Relaxed structures from a DFT study of hexafluorobutadiene adsorbed on TiN(111), with a full layer of NH in the places of the next N

They can include metastable forms and reference structures, such as a clean host or a free molecule. Learned potentials proposed many of the starting structures, and made any amorphous part.

A slab (C4F6H12N48O12Ti48), relaxed in r2SCAN+rVV10 with the first 48 atoms held:
130
Lattice="10.3475 0 0 -5.1737 8.9612 0 0 0 31" pbc="T T F"
O 1.725 0 5
O 6.898 0 5
O -0.862 1.494 5
O 4.311 1.494 5
O 1.725 2.987 5
O 6.898 2.987 5
O -0.862 4.481 5
O 4.311 4.481 5
O -3.449 5.974 5
O 1.725 5.974 5
O -0.862 7.468 5
O 4.311 7.468 5
Ti 3.449 0 5.95
Ti 8.623 0 5.95
Ti 0.862 1.494 5.95
Ti 6.036 1.494 5.95
Ti -1.725 2.987 5.95
Ti 3.449 2.987 5.95
Ti 0.862 4.481 5.95
Ti 6.036 4.481 5.95
Ti -1.725 5.974 5.95
Ti 3.449 5.974 5.95
Ti -4.311 7.468 5.95
Ti 0.862 7.468 5.95
N 0 0 7.17
N 5.174 0 7.17
N 2.587 1.494 7.17
N 7.761 1.494 7.17
N 0 2.987 7.17
N 5.174 2.987 7.17
N -2.587 4.481 7.17
N 2.587 4.481 7.17
N 0 5.974 7.17
N 5.174 5.974 7.17
N -2.587 7.468 7.17
N 2.587 7.468 7.17
Ti 1.725 0 8.389
Ti 6.898 0 8.389
Ti -0.862 1.494 8.389
Ti 4.311 1.494 8.389
Ti 1.725 2.987 8.389
Ti 6.898 2.987 8.389
Ti -0.862 4.481 8.389
Ti 4.311 4.481 8.389
Ti -3.449 5.974 8.389
Ti 1.725 5.974 8.389
Ti -0.862 7.468 8.389
Ti 4.311 7.468 8.389
N 3.449 0 9.61
N 8.623 0 9.612
N 0.862 1.493 9.611
N 6.036 1.494 9.611
N -1.725 2.987 9.611
N 3.45 2.987 9.61
N 0.862 4.481 9.61
N 6.036 4.481 9.61
N -1.725 5.974 9.61
N 3.45 5.975 9.611
N -4.312 7.468 9.611
N 0.863 7.468 9.611
Ti 0 0.001 10.839
Ti 5.174 0.001 10.835
Ti 2.59 1.494 10.834
Ti 7.762 1.494 10.838
Ti 0 2.989 10.835
Ti 5.175 2.989 10.833
Ti -2.588 4.483 10.834
Ti 2.586 4.481 10.832
Ti 0 5.974 10.832
Ti 5.174 5.974 10.836
Ti -2.584 7.469 10.834
Ti 2.588 7.469 10.838
N 1.725 2.988 12.049
N -0.862 4.482 12.05
N 1.724 5.974 12.049
N 1.727 0.001 12.051
N 6.9 0.001 12.055
N 4.312 1.494 12.051
N 9.484 1.492 12.056
N 6.898 2.988 12.051
N 4.312 4.481 12.05
N -3.449 5.974 12.051
N -0.863 7.468 12.051
N 4.31 7.469 12.055
Ti 3.446 0.005 13.288
Ti 8.623 0.004 13.306
Ti 0.865 1.502 13.283
Ti 6.034 1.496 13.283
Ti -1.719 2.991 13.282
Ti 3.452 2.993 13.279
Ti 0.867 4.489 13.283
Ti 6.041 4.48 13.287
Ti -1.722 5.975 13.282
Ti 3.454 5.978 13.283
Ti -4.308 7.466 13.28
Ti 0.859 7.473 13.279
N 0.005 0.002 14.35
N 5.171 0.001 14.356
N 2.587 1.495 14.353
N 7.76 1.496 14.361
N 0 2.991 14.35
N 5.174 2.987 14.357
N -2.585 4.48 14.358
N 2.587 4.482 14.356
N 0.001 5.976 14.356
N 5.175 5.974 14.355
N -2.589 7.469 14.358
N 2.583 7.466 14.355
H 2.603 1.525 15.366
H 7.719 1.547 15.373
H 0.008 3.009 15.364
H 5.162 2.977 15.371
H 2.58 4.459 15.371
H 7.764 4.466 15.372
H -0.009 5.962 15.371
H 5.17 5.956 15.369
H -2.57 7.441 15.373
H 2.526 7.385 15.363
H -5.101 8.938 15.36
H -0.007 8.952 15.371
F 1.219 2.185 17.186
F 4.107 7.746 17.162
C 3.647 8.926 17.501
F 2.342 8.939 17.606
C 0.684 1.062 17.708
C 9.595 1.023 17.75
F 2.826 0.17 17.925
C 1.529 0.11 18.109
F 8.987 2.187 18.053
F -4.01 7.964 18.707

A slab (C4F6H12N48O12Ti48), relaxed in r2SCAN+rVV10 with the first 48 atoms held:
130
Lattice="10.3475 0 0 -5.1737 8.9612 0 0 0 31" pbc="T T F"
O 1.725 0 5
O 6.898 0 5
O -0.862 1.494 5
O 4.311 1.494 5
O 1.725 2.987 5
O 6.898 2.987 5
O -0.862 4.481 5
O 4.311 4.481 5
O -3.449 5.974 5
O 1.725 5.974 5
O -0.862 7.468 5
O 4.311 7.468 5
Ti 3.449 0 5.95
Ti 8.623 0 5.95
Ti 0.862 1.494 5.95
Ti 6.036 1.494 5.95
Ti -1.725 2.987 5.95
Ti 3.449 2.987 5.95
Ti 0.862 4.481 5.95
Ti 6.036 4.481 5.95
Ti -1.725 5.974 5.95
Ti 3.449 5.974 5.95
Ti -4.311 7.468 5.95
Ti 0.862 7.468 5.95
N 0 0 7.17
N 5.174 0 7.17
N 2.587 1.494 7.17
N 7.761 1.494 7.17
N 0 2.987 7.17
N 5.174 2.987 7.17
N -2.587 4.481 7.17
N 2.587 4.481 7.17
N 0 5.974 7.17
N 5.174 5.974 7.17
N -2.587 7.468 7.17
N 2.587 7.468 7.17
Ti 1.725 0 8.389
Ti 6.898 0 8.389
Ti -0.862 1.494 8.389
Ti 4.311 1.494 8.389
Ti 1.725 2.987 8.389
Ti 6.898 2.987 8.389
Ti -0.862 4.481 8.389
Ti 4.311 4.481 8.389
Ti -3.449 5.974 8.389
Ti 1.725 5.974 8.389
Ti -0.862 7.468 8.389
Ti 4.311 7.468 8.389
N 3.449 0.001 9.611
N 8.623 0.001 9.61
N 0.863 1.494 9.611
N 6.035 1.494 9.611
N -1.724 2.987 9.61
N 3.449 2.987 9.612
N 0.863 4.481 9.611
N 6.036 4.481 9.61
N -1.724 5.975 9.61
N 3.449 5.974 9.61
N -4.311 7.468 9.61
N 0.862 7.468 9.611
Ti -0.001 0.001 10.834
Ti 5.174 0.003 10.838
Ti 2.588 1.494 10.839
Ti 7.763 1.494 10.835
Ti 0 2.989 10.834
Ti 5.175 2.988 10.838
Ti -2.585 4.482 10.832
Ti 2.586 4.484 10.836
Ti 0.001 5.974 10.833
Ti 5.174 5.975 10.832
Ti -2.587 7.467 10.835
Ti 2.587 7.468 10.833
N -3.448 5.975 12.048
N 4.311 7.468 12.05
N 1.725 0 12.052
N 6.899 0.001 12.051
N -0.863 1.494 12.051
N 4.312 1.494 12.059
N 1.724 2.989 12.052
N 6.899 2.987 12.051
N -0.861 4.481 12.051
N 4.311 4.482 12.051
N 1.725 5.974 12.052
N -0.863 7.469 12.051
Ti 3.452 0.003 13.296
Ti 8.621 0.004 13.283
Ti 0.856 1.497 13.281
Ti 6.036 1.497 13.293
Ti -1.727 2.991 13.284
Ti 3.453 2.992 13.288
Ti 0.866 4.482 13.288
Ti 6.042 4.492 13.276
Ti -1.718 5.978 13.281
Ti 3.455 5.978 13.286
Ti -4.308 7.475 13.281
Ti 0.868 7.465 13.277
N -0.002 0.002 14.352
N 2.582 1.495 14.351
N 7.759 1.495 14.359
N 0 2.987 14.358
N 5.177 2.992 14.352
N -2.587 4.483 14.355
N 2.589 4.481 14.359
N 0.002 5.975 14.356
N 5.177 5.977 14.356
N -2.584 7.467 14.354
N 2.587 7.469 14.356
N 0.002 8.958 14.358
H 2.517 1.505 15.361
H 7.76 1.481 15.374
H -0.026 2.984 15.373
H 5.219 3.057 15.362
H 2.585 4.481 15.374
H 7.758 4.482 15.37
H -0.01 5.976 15.371
H 5.181 5.981 15.371
H -2.606 7.423 15.366
H 2.581 7.458 15.371
H 0.038 8.882 15.368
H 5.155 8.924 15.364
F 3.713 2.668 17.232
F -3.811 8.299 17.193
F 5.489 1.435 17.474
C 4.18 1.465 17.462
C 3.411 0.401 17.699
C 1.975 0.391 17.774
F -1.154 8.172 17.873
F -0.108 1.306 18.279
C 1.201 1.315 18.345
F 1.656 2.348 19.012

A slab (C4F6H12N48O12Ti48), relaxed in r2SCAN+rVV10 with the first 48 atoms held:
130
Lattice="10.3475 0 0 -5.1737 8.9612 0 0 0 31" pbc="T T F"
O 1.725 0 5
O 6.898 0 5
O -0.862 1.494 5
O 4.311 1.494 5
O 1.725 2.987 5
O 6.898 2.987 5
O -0.862 4.481 5
O 4.311 4.481 5
O -3.449 5.974 5
O 1.725 5.974 5
O -0.862 7.468 5
O 4.311 7.468 5
Ti 3.449 0 5.95
Ti 8.623 0 5.95
Ti 0.862 1.494 5.95
Ti 6.036 1.494 5.95
Ti -1.725 2.987 5.95
Ti 3.449 2.987 5.95
Ti 0.862 4.481 5.95
Ti 6.036 4.481 5.95
Ti -1.725 5.974 5.95
Ti 3.449 5.974 5.95
Ti -4.311 7.468 5.95
Ti 0.862 7.468 5.95
N 0 0 7.17
N 5.174 0 7.17
N 2.587 1.494 7.17
N 7.761 1.494 7.17
N 0 2.987 7.17
N 5.174 2.987 7.17
N -2.587 4.481 7.17
N 2.587 4.481 7.17
N 0 5.974 7.17
N 5.174 5.974 7.17
N -2.587 7.468 7.17
N 2.587 7.468 7.17
Ti 1.725 0 8.389
Ti 6.898 0 8.389
Ti -0.862 1.494 8.389
Ti 4.311 1.494 8.389
Ti 1.725 2.987 8.389
Ti 6.898 2.987 8.389
Ti -0.862 4.481 8.389
Ti 4.311 4.481 8.389
Ti -3.449 5.974 8.389
Ti 1.725 5.974 8.389
Ti -0.862 7.468 8.389
Ti 4.311 7.468 8.389
N 3.45 0 9.611
N 8.622 0 9.611
N 0.862 1.494 9.61
N 6.036 1.493 9.611
N -1.725 2.987 9.611
N 3.45 2.987 9.61
N 0.862 4.481 9.61
N 6.036 4.481 9.61
N -1.724 5.975 9.611
N 3.449 5.975 9.61
N -4.311 7.468 9.61
N 0.862 7.468 9.612
Ti 0.002 0.001 10.834
Ti 5.175 0.001 10.839
Ti 2.587 1.494 10.834
Ti 7.761 1.493 10.838
Ti 0 2.989 10.834
Ti 5.174 2.989 10.835
Ti -2.586 4.482 10.834
Ti 2.586 4.482 10.832
Ti -0.001 5.972 10.836
Ti 5.175 5.975 10.832
Ti -2.587 7.467 10.834
Ti 2.588 7.469 10.837
N 1.724 2.988 12.049
N 4.312 4.48 12.048
N 1.724 0 12.051
N 6.899 0.001 12.057
N -0.862 1.493 12.052
N 4.312 1.494 12.052
N 6.898 2.987 12.052
N -0.862 4.482 12.052
N -3.448 5.975 12.051
N 1.724 5.973 12.051
N -0.863 7.467 12.052
N 4.312 7.469 12.05
Ti 3.444 0.005 13.283
Ti 8.623 0.004 13.292
Ti 0.859 1.497 13.282
Ti 6.039 1.499 13.294
Ti -1.719 2.996 13.279
Ti 3.453 2.987 13.28
Ti 0.868 4.484 13.286
Ti 6.042 4.485 13.282
Ti -1.72 5.981 13.288
Ti 3.456 5.971 13.276
Ti -4.314 7.471 13.283
Ti 0.867 7.47 13.287
N 5.17 0 14.349
N -0.001 0 14.359
N 2.584 1.493 14.351
N 7.763 1.497 14.359
N 0.001 2.988 14.356
N 5.177 2.99 14.353
N -2.585 4.482 14.357
N 2.591 4.479 14.356
N 0.003 5.976 14.359
N 5.174 5.973 14.355
N -2.586 7.47 14.359
N 2.591 7.465 14.351
H 2.557 1.519 15.364
H 7.787 1.54 15.373
H -0.005 2.978 15.371
H 5.152 3.012 15.367
H 2.594 4.457 15.37
H 7.75 4.466 15.371
H -0.002 5.956 15.373
H 5.17 5.956 15.37
H -2.623 7.449 15.373
H 2.628 7.384 15.36
H -0.063 8.925 15.358
H 5.176 8.956 15.374
F 3.943 2.137 17.176
F 1.131 7.749 17.172
C 1.559 8.938 17.522
F 8.035 0.019 17.647
C 4.494 1.022 17.698
C 5.93 1.016 17.764
F 2.371 0.077 17.867
C 3.665 0.046 18.075
F 6.506 2.192 18.082
F -1.128 7.904 18.67

A slab (C4F6H12N48O12Ti48), relaxed in rev-vdW-DF2 with the first 48 atoms held:
130
Lattice="10.362 0 0 -5.181 8.9737 0 0 0 31.0434" pbc="T T F"
O 1.727 0 5.007
O 6.908 0 5.007
O -0.863 1.496 5.007
O 4.317 1.496 5.007
O 1.727 2.991 5.007
O 6.908 2.991 5.007
O -0.863 4.487 5.007
O 4.317 4.487 5.007
O -3.454 5.982 5.007
O 1.727 5.982 5.007
O -0.863 7.479 5.007
O 4.317 7.479 5.007
Ti 3.454 0 5.958
Ti 8.635 0 5.958
Ti 0.863 1.496 5.958
Ti 6.045 1.496 5.958
Ti -1.727 2.991 5.958
Ti 3.454 2.991 5.958
Ti 0.863 4.487 5.958
Ti 6.045 4.487 5.958
Ti -1.727 5.982 5.958
Ti 3.454 5.982 5.958
Ti -4.317 7.479 5.958
Ti 0.863 7.479 5.958
N 0 0 7.18
N 5.181 0 7.18
N 2.591 1.496 7.18
N 7.772 1.496 7.18
N 0 2.991 7.18
N 5.181 2.991 7.18
N -2.591 4.487 7.18
N 2.591 4.487 7.18
N 0 5.982 7.18
N 5.181 5.982 7.18
N -2.591 7.479 7.18
N 2.591 7.479 7.18
Ti 1.727 0 8.401
Ti 6.908 0 8.401
Ti -0.863 1.496 8.401
Ti 4.317 1.496 8.401
Ti 1.727 2.991 8.401
Ti 6.908 2.991 8.401
Ti -0.863 4.487 8.401
Ti 4.317 4.487 8.401
Ti -3.454 5.982 8.401
Ti 1.727 5.982 8.401
Ti -0.863 7.479 8.401
Ti 4.317 7.479 8.401
N 3.455 0 9.624
N 8.635 0.001 9.624
N 0.864 1.496 9.623
N 6.045 1.496 9.624
N -1.727 2.992 9.624
N 3.454 2.992 9.623
N 0.863 4.488 9.624
N 6.045 4.488 9.624
N -1.727 5.983 9.625
N 3.454 5.984 9.623
N -4.317 7.479 9.623
N 0.863 7.479 9.624
Ti 0.001 0.002 10.849
Ti 2.592 1.499 10.849
Ti 5.181 2.993 10.849
Ti 2.594 4.488 10.848
Ti 5.18 5.986 10.848
Ti 2.592 7.48 10.85
Ti 5.182 0.001 10.852
Ti 7.772 1.497 10.852
Ti 0 2.992 10.852
Ti -2.589 4.487 10.854
Ti 0 5.985 10.854
Ti -2.59 7.481 10.851
N 1.728 0.001 12.066
N 6.909 0.001 12.067
N -0.864 1.498 12.069
N 4.317 1.497 12.067
N 1.729 2.991 12.065
N 6.91 2.992 12.069
N -0.865 4.487 12.072
N 4.316 4.488 12.067
N -3.453 5.984 12.065
N 1.729 5.985 12.066
N -0.863 7.48 12.071
N 4.317 7.479 12.067
Ti 3.457 0.002 13.3
Ti 8.638 0.004 13.298
Ti 0.867 1.492 13.294
Ti 6.048 1.506 13.296
Ti -1.722 2.997 13.317
Ti 3.454 2.992 13.302
Ti 0.867 4.488 13.29
Ti 6.04 4.492 13.29
Ti -1.724 5.989 13.308
Ti 3.452 5.985 13.301
Ti 0.868 7.489 13.302
Ti 6.042 7.478 13.295
N 0.002 -0.001 14.381
N 5.184 0.004 14.382
N 2.59 1.495 14.384
N 7.772 1.498 14.386
N 0.005 2.992 14.38
N 5.182 2.994 14.381
N -2.593 4.491 14.379
N 2.588 4.487 14.383
N 0.005 5.984 14.372
N 5.182 5.983 14.381
N -2.591 7.478 14.382
N 2.59 7.48 14.385
H 5.181 0.045 15.404
H 7.756 1.45 15.408
H 2.585 1.485 15.408
H 0.074 2.954 15.399
H 5.177 2.995 15.405
H 2.577 4.478 15.407
H 7.685 4.51 15.397
H 0.054 5.959 15.392
H 5.177 5.975 15.405
H -2.656 7.496 15.403
H 2.592 7.472 15.409
H 5.177 8.965 15.405
F 0.432 4.457 17.616
F -2.751 6.092 17.563
F -1.229 8.287 17.647
F -1.093 2.263 17.657
C -1.643 3.466 17.704
C -0.912 4.596 17.675
C -1.408 5.954 17.666
C -0.68 7.084 17.715
F 7.401 3.41 17.77
F 0.636 7.141 17.826

A slab (C4F6H12N48O12Ti48), relaxed in vdW-DF2 with the first 48 atoms held:
130
Lattice="10.6041 0 0 -5.3021 9.1834 0 0 0 31.7688" pbc="T T F"
O 1.768 0 5.124
O 7.069 0 5.124
O -0.883 1.531 5.124
O 4.418 1.531 5.124
O 1.768 3.061 5.124
O 7.069 3.061 5.124
O -0.883 4.592 5.124
O 4.418 4.592 5.124
O -3.535 6.122 5.124
O 1.768 6.122 5.124
O -0.883 7.653 5.124
O 4.418 7.653 5.124
Ti 3.534 0 6.098
Ti 8.837 0 6.098
Ti 0.883 1.531 6.098
Ti 6.186 1.531 6.098
Ti -1.768 3.061 6.098
Ti 3.534 3.061 6.098
Ti 0.883 4.592 6.098
Ti 6.186 4.592 6.098
Ti -1.768 6.122 6.098
Ti 3.534 6.122 6.098
Ti -4.418 7.653 6.098
Ti 0.883 7.653 6.098
N 0 0 7.348
N 5.302 0 7.348
N 2.651 1.531 7.348
N 7.953 1.531 7.348
N 0 3.061 7.348
N 5.302 3.061 7.348
N -2.651 4.592 7.348
N 2.651 4.592 7.348
N 0 6.122 7.348
N 5.302 6.122 7.348
N -2.651 7.653 7.348
N 2.651 7.653 7.348
Ti 1.768 0 8.597
Ti 7.069 0 8.597
Ti -0.883 1.531 8.597
Ti 4.418 1.531 8.597
Ti 1.768 3.061 8.597
Ti 7.069 3.061 8.597
Ti -0.883 4.592 8.597
Ti 4.418 4.592 8.597
Ti -3.535 6.122 8.597
Ti 1.768 6.122 8.597
Ti -0.883 7.653 8.597
Ti 4.418 7.653 8.597
N 3.535 0 9.848
N 8.837 0.001 9.847
N 0.884 1.531 9.847
N 6.186 1.531 9.847
N -1.767 3.062 9.848
N 3.535 3.062 9.846
N 0.883 4.592 9.848
N 6.186 4.592 9.848
N -1.767 6.122 9.848
N 3.535 6.123 9.846
N -4.418 7.653 9.847
N 0.883 7.653 9.848
Ti 0.001 0.002 11.1
Ti 5.303 0.001 11.104
Ti 2.651 1.535 11.101
Ti 7.953 1.532 11.105
Ti -0.001 3.061 11.104
Ti 5.301 3.061 11.101
Ti -2.648 4.592 11.107
Ti 2.657 4.593 11.1
Ti -0.001 6.125 11.106
Ti 5.301 6.126 11.1
Ti -2.651 7.655 11.104
Ti 2.653 7.653 11.101
N 1.768 0.001 12.344
N 7.07 0.001 12.346
N -0.884 1.531 12.347
N 4.418 1.532 12.346
N 1.77 3.06 12.343
N 7.071 3.06 12.346
N 4.417 4.592 12.345
N -3.534 6.124 12.344
N 1.77 6.123 12.343
N -0.884 7.653 12.35
N 4.418 7.653 12.345
N -0.886 4.591 12.351
Ti 3.539 0.002 13.614
Ti 8.84 0.004 13.612
Ti 0.888 1.525 13.611
Ti 6.189 1.541 13.615
Ti -1.761 3.066 13.63
Ti 3.534 3.062 13.619
Ti 0.887 4.591 13.601
Ti 6.18 4.596 13.599
Ti -1.762 6.128 13.629
Ti 3.532 6.124 13.62
Ti 0.888 7.664 13.613
Ti 6.183 7.651 13.61
N 5.304 0.003 14.695
N 2.65 1.529 14.697
N 7.953 1.532 14.7
N 0.005 3.06 14.692
N 5.302 3.063 14.694
N 2.648 4.591 14.696
N 7.949 4.594 14.691
N 0.006 6.123 14.687
N 5.302 6.122 14.693
N -2.654 7.652 14.695
N 2.649 7.653 14.698
N -5.3 9.182 14.694
H 5.309 0.025 15.715
H 2.648 1.521 15.717
H 7.941 1.494 15.719
H 0.068 3.029 15.708
H 5.303 3.068 15.714
H 2.636 4.585 15.716
H 7.86 4.601 15.704
H 0.084 6.102 15.7
H 5.307 6.114 15.713
H -2.714 7.683 15.711
H 2.649 7.651 15.717
H 5.299 9.177 15.714
F -1.038 2.326 17.97
F 7.597 3.347 18.044
C -1.678 3.503 18.017
F 0.342 4.632 17.977
C -1.032 4.681 18.017
C -1.606 6.013 18.017
F -2.979 6.064 17.969
C -0.959 7.191 18.02
F -1.597 8.369 17.972
F 0.37 7.346 18.056
